Relaxed structures: R32 Ni3Se2(10-11) on Fm-3m BaS(100)

5 cells of Ni3Se2(10-11) on 4 of BaS(100), with [2-31-1] along [011]; the film is strained by −3.0% and −4.1% in the plane and +3.8% along its normal. The learned potential PET-MAD placed the film on the substrate, for up to three pairs of terminations. DFT then relaxed up to 6 Å on each side of the interface, with the rest of the substrate held and the rest of the film rigid, and the same atoms of each slab alone.

The interface (24 Ba, 45 Ni, 24 S and 30 Se atoms), relaxed in r2SCAN+rVV10:
123
Lattice="9.034 0 0 0 9.034 0 0 0 43.2" pbc="T T F"
S 0.002 0.002 6.592
S 4.519 0.002 6.592
Ba 2.262 2.259 6.586
Ba 6.779 2.259 6.586
S 0.002 4.519 6.592
S 4.519 4.519 6.592
Ba 2.262 6.776 6.586
Ba 6.779 6.776 6.586
Ba 0.004 0.004 9.726
Ba 4.521 0.004 9.726
S 2.26 2.264 9.718
S 6.777 2.264 9.718
Ba 0.004 4.521 9.726
Ba 4.521 4.521 9.726
S 2.26 6.781 9.718
S 6.777 6.781 9.718
S 0 0 12.935
S 4.517 0 12.935
Ba 2.259 2.259 12.935
Ba 6.775 2.259 12.935
S 0 4.517 12.935
S 4.517 4.517 12.935
Ba 2.259 6.775 12.935
Ba 6.775 6.775 12.935
Ba 0 0 16.129
Ba 4.517 0 16.129
S 2.259 2.259 16.129
S 6.775 2.259 16.129
Ba 0 4.517 16.129
Ba 4.517 4.517 16.129
S 2.259 6.775 16.129
S 6.775 6.775 16.129
Ba 6.751 2.249 19.275
Ba 2.28 2.255 19.294
S 9.017 4.535 19.304
Ba 2.272 6.764 19.291
S 9.026 9.002 19.307
S 4.532 4.538 19.386
Ba 6.76 6.772 19.383
S 4.523 8.997 19.374
S 6.777 2.199 22.289
S 2.253 2.284 22.324
S 2.227 6.796 22.363
Ba 0.033 0.077 22.453
Ba 8.988 4.444 22.455
Ba 4.516 0.023 22.662
Ba 4.506 4.409 22.677
S 6.776 6.717 22.861
Ni 2.307 6.55 24.498
Ni 6.766 6.796 25.193
Se 6.35 3.174 25.449
Se 2.711 1.372 25.489
Se 1.085 4.91 25.516
Se 4.394 6.688 25.515
Se 8.186 8.63 25.534
Ni 1.446 8.535 25.688
Ni 4.949 1.43 25.789
Ni 8.591 3.235 25.808
Ni 5.455 4.969 26.577
Ni 0.073 6.723 26.55
Ni 7.287 1.383 26.701
Ni 1.902 3.167 26.721
Ni 3.698 8.574 26.672
Se 7.255 5.865 27.715
Ni 7.36 8.133 27.68
Se 5.481 0.417 27.846
Ni 1.948 0.915 27.768
Ni 5.578 2.779 27.784
Se 3.686 4.067 27.84
Ni 0.143 4.577 27.8
Ni 3.769 6.354 27.774
Se 1.852 7.631 27.844
Se 0.06 2.234 27.864
Ni 5.137 1.433 29.94
Se 2.838 1.495 29.864
Se 6.46 3.319 29.872
Ni 3.331 5.04 29.942
Se 1.035 5.122 29.878
Ni 6.947 6.842 29.894
Se 4.654 6.915 29.884
Ni 1.514 8.655 29.943
Se 8.251 8.711 29.856
Ni 8.748 3.245 29.952
Ni 7.362 1.462 31.013
Ni 1.942 3.269 31.013
Ni 5.556 5.076 31.013
Ni 0.135 6.882 31.013
Ni 3.749 8.689 31.013
Ni 1.982 1.017 32.091
Ni 5.596 2.824 32.091
Ni 0.176 4.63 32.091
Ni 3.789 6.437 32.091
Ni 7.403 8.244 32.091
Se 5.524 0.519 32.153
Se 0.103 2.326 32.153
Se 3.717 4.133 32.153
Se 7.331 5.94 32.153
Se 1.91 7.746 32.153
Ni 5.164 1.455 34.248
Se 2.859 1.608 34.198
Ni 8.778 3.262 34.248
Se 6.472 3.415 34.198
Ni 3.357 5.069 34.248
Se 1.052 5.222 34.198
Ni 6.971 6.876 34.248
Se 4.665 7.028 34.198
Ni 1.55 8.682 34.248
Se 8.279 8.835 34.198
Ni 7.363 1.586 35.38
Ni 1.942 3.393 35.38
Ni 5.556 5.199 35.38
Ni 0.136 7.006 35.38
Ni 3.749 8.813 35.38
Ni 1.826 1.122 36.229
Ni 5.44 2.929 36.229
Ni 0.019 4.736 36.229
Ni 3.633 6.542 36.229
Ni 7.246 8.349 36.229
Se 5.498 0.695 36.628
Se 0.077 2.502 36.628
Se 3.691 4.309 36.628
Se 7.305 6.116 36.628
Se 1.884 7.923 36.628

The strained slab of R32 Ni3Se2(10-11) alone (45 Ni and 30 Se atoms), relaxed in r2SCAN+rVV10:
75
Lattice="9.034 0 0 0 9.034 0 0 0 25.6" pbc="T T F"
Se 2.728 1.32 7.228
Se 6.341 3.127 7.227
Se 0.921 4.934 7.227
Se 4.535 6.741 7.228
Se 8.149 8.547 7.228
Ni 4.972 1.356 7.563
Ni 8.585 3.163 7.563
Ni 3.166 4.969 7.563
Ni 6.78 6.775 7.562
Ni 1.359 8.582 7.562
Ni 7.296 1.306 8.446
Ni 1.875 3.112 8.445
Ni 5.489 4.919 8.446
Ni 0.069 6.725 8.446
Ni 3.682 8.532 8.446
Se 5.476 0.378 9.638
Ni 1.965 0.904 9.559
Se 0.056 2.185 9.638
Ni 5.579 2.711 9.559
Se 3.669 3.992 9.638
Ni 0.159 4.517 9.559
Se 7.283 5.799 9.638
Ni 3.772 6.324 9.559
Se 1.863 7.605 9.638
Ni 7.386 8.131 9.559
Ni 5.131 1.397 11.731
Se 2.835 1.466 11.668
Ni 8.745 3.204 11.731
Se 6.449 3.273 11.668
Ni 3.324 5.011 11.731
Se 1.028 5.08 11.668
Ni 6.938 6.818 11.731
Se 4.642 6.886 11.668
Ni 1.517 8.625 11.731
Se 8.256 8.693 11.668
Ni 7.354 1.426 12.812
Ni 1.934 3.233 12.812
Ni 5.548 5.04 12.812
Ni 0.127 6.847 12.812
Ni 3.741 8.653 12.812
Ni 1.974 0.981 13.89
Ni 5.588 2.788 13.89
Ni 0.168 4.595 13.89
Ni 3.781 6.402 13.89
Ni 7.395 8.208 13.89
Se 5.516 0.484 13.952
Se 0.095 2.29 13.952
Se 3.709 4.097 13.952
Se 7.323 5.904 13.952
Se 1.902 7.711 13.952
Ni 5.156 1.42 16.047
Se 2.851 1.573 15.997
Ni 8.77 3.227 16.047
Se 6.464 3.379 15.997
Ni 3.349 5.033 16.047
Se 1.044 5.186 15.997
Ni 6.963 6.84 16.047
Se 4.657 6.993 15.997
Ni 1.542 8.647 16.047
Se 8.271 8.8 15.997
Ni 7.355 1.55 17.179
Ni 1.934 3.357 17.179
Ni 5.548 5.164 17.179
Ni 0.128 6.971 17.179
Ni 3.741 8.777 17.179
Ni 1.818 1.086 18.028
Ni 5.432 2.893 18.028
Ni 0.011 4.7 18.028
Ni 3.625 6.507 18.028
Ni 7.238 8.314 18.028
Se 5.49 0.66 18.427
Se 0.069 2.466 18.427
Se 3.683 4.273 18.427
Se 7.297 6.08 18.427
Se 1.876 7.887 18.427
